Relaxed structures: Pm-3m BaZrO3(100) on Fm-3m AgBr(100)

1 cell of BaZrO3(100) on 1 of AgBr(100), with [001] along [011]; the film is strained by −3.2% and −3.2% in the plane and +1.9% along its normal. The learned potential PET-MAD placed the film on the substrate, for up to three pairs of terminations. DFT then relaxed up to 6 Å on each side of the interface, with the rest of the substrate held and the rest of the film rigid, and the same atoms of each slab alone.

The interface (8 Ag, 5 Ba, 8 Br, 15 O and 5 Zr atoms), relaxed in r2SCAN+rVV10:
41
Lattice="4.0586 0 0 0 4.0586 0 0 0 56" pbc="T T F"
Br 4.055 0.018 6.924
Ag 2.028 2.046 7.222
Ag 0.006 0.01 9.782
Br 2.035 2.041 9.996
Br 0 0 12.814
Ag 2.029 2.029 12.814
Ag 0 0 15.684
Br 2.029 2.029 15.684
Br 0 0 18.554
Ag 2.029 2.029 18.554
Ag 0 0 21.424
Br 2.029 2.029 21.424
Ag 1.989 1.995 24.22
Br 4.025 4.03 24.36
Br 2.003 2.003 27.101
Ag 4.032 4.031 27.849
Zr 2.008 2.001 29.932
O 4.038 1.999 29.918
O 2.012 4.03 29.964
O 2.008 2 32.006
Ba 4.037 4.031 31.985
O 4.038 1.999 34.149
Zr 2.008 2.001 34.153
O 2.009 4.029 34.154
O 2.008 2.001 36.281
Ba 4.038 4.03 36.281
Zr 2.008 2.001 38.419
O 4.038 2.001 38.419
O 2.008 4.03 38.419
O 2.008 2.001 40.557
Ba 4.038 4.03 40.557
Zr 2.008 2.001 42.695
O 4.038 2.001 42.695
O 2.008 4.03 42.695
O 2.009 2 44.82
Ba 4.037 4.029 44.804
Zr 2.006 1.998 46.997
O 4.033 1.99 46.979
O 1.998 4.026 46.977
Ba 4.04 4.03 48.985
O 2.002 1.996 49.079

The strained slab of Pm-3m BaZrO3(100) alone (5 Ba, 15 O and 5 Zr atoms), relaxed in r2SCAN+rVV10:
25
Lattice="4.0586 0 0 0 4.0586 0 0 0 33.6" pbc="T T F"
O 4.039 1.999 7.173
Zr 2.01 1.998 7.295
O 2.009 4.028 7.326
O 2.01 2 9.32
Ba 4.039 4.028 9.264
Zr 2.01 2 11.477
O 4.039 2.001 11.458
O 2.009 4.03 11.482
O 2.009 2.001 13.595
Ba 4.038 4.03 13.595
Zr 2.009 2.001 15.733
O 4.038 2.001 15.733
O 2.009 4.03 15.733
O 2.009 2.001 17.871
Ba 4.038 4.03 17.871
Zr 2.009 2.001 20.009
O 4.038 2.001 20.009
O 2.009 4.03 20.009
O 2.009 2 22.134
Ba 4.037 4.029 22.119
Zr 2.006 1.998 24.311
O 4.034 1.99 24.293
O 1.999 4.026 24.291
Ba 4.041 4.03 26.299
O 2.003 1.996 26.393

The interface (8 Ag, 5 Ba, 8 Br, 15 O and 5 Zr atoms), relaxed in r2SCAN+rVV10:
41
Lattice="4.0586 0 0 0 4.0586 0 0 0 56" pbc="T T F"
Br 4.055 0.018 6.845
Ag 2.028 2.046 7.143
Ag 0.006 0.01 9.703
Br 2.035 2.041 9.918
Br 0 0 12.735
Ag 2.029 2.029 12.735
Ag 0 0 15.605
Br 2.029 2.029 15.605
Br 0 0 18.475
Ag 2.029 2.029 18.475
Ag 0 0 21.345
Br 2.029 2.029 21.345
Ag 2.034 1.931 24.133
Br 0.003 3.973 24.274
Br 2.031 1.925 26.971
Ag 0 3.948 27.623
O 4.057 3.941 29.994
Ba 2.025 1.91 30.103
O 4.056 1.909 32.137
O 2.026 3.938 32.137
Zr 4.055 3.939 32.108
Ba 2.026 1.909 34.278
O 4.056 3.938 34.264
O 4.055 1.908 36.4
O 2.026 3.937 36.4
Zr 4.055 3.937 36.4
Ba 2.026 1.908 38.537
O 4.055 3.937 38.537
O 4.055 1.908 40.675
O 2.026 3.937 40.675
Zr 4.055 3.937 40.675
Ba 2.026 1.908 42.813
O 4.055 3.937 42.813
O 0.005 1.908 44.937
O 2.028 3.938 44.939
Zr 4.055 3.937 44.932
Ba 2.025 1.907 47.134
O 4.057 3.935 47.082
O 0.004 1.905 49.149
Zr 4.054 3.935 49.11
O 2.029 3.932 49.165

The strained slab of Pm-3m BaZrO3(100) alone (5 Ba, 15 O and 5 Zr atoms), relaxed in r2SCAN+rVV10:
25
Lattice="4.0586 0 0 0 4.0586 0 0 0 33.6" pbc="T T F"
O 4.054 3.924 7.217
Ba 2.021 1.901 7.313
O 4.056 1.897 9.327
O 2.024 3.922 9.327
Zr 4.052 3.927 9.303
Ba 2.022 1.899 11.495
O 4.053 3.927 11.478
O 4.053 1.899 13.61
O 2.023 3.928 13.61
Zr 4.053 3.928 13.61
Ba 2.023 1.899 15.748
O 4.053 3.928 15.748
O 4.053 1.899 17.886
O 2.023 3.928 17.886
Zr 4.053 3.928 17.886
Ba 2.023 1.899 20.023
O 4.053 3.928 20.023
O 0.003 1.899 22.147
O 2.026 3.929 22.15
Zr 4.052 3.928 22.143
Ba 2.022 1.898 24.345
O 4.054 3.926 24.293
Zr 4.051 3.926 26.32
O 0.001 1.896 26.36
O 2.026 3.923 26.376
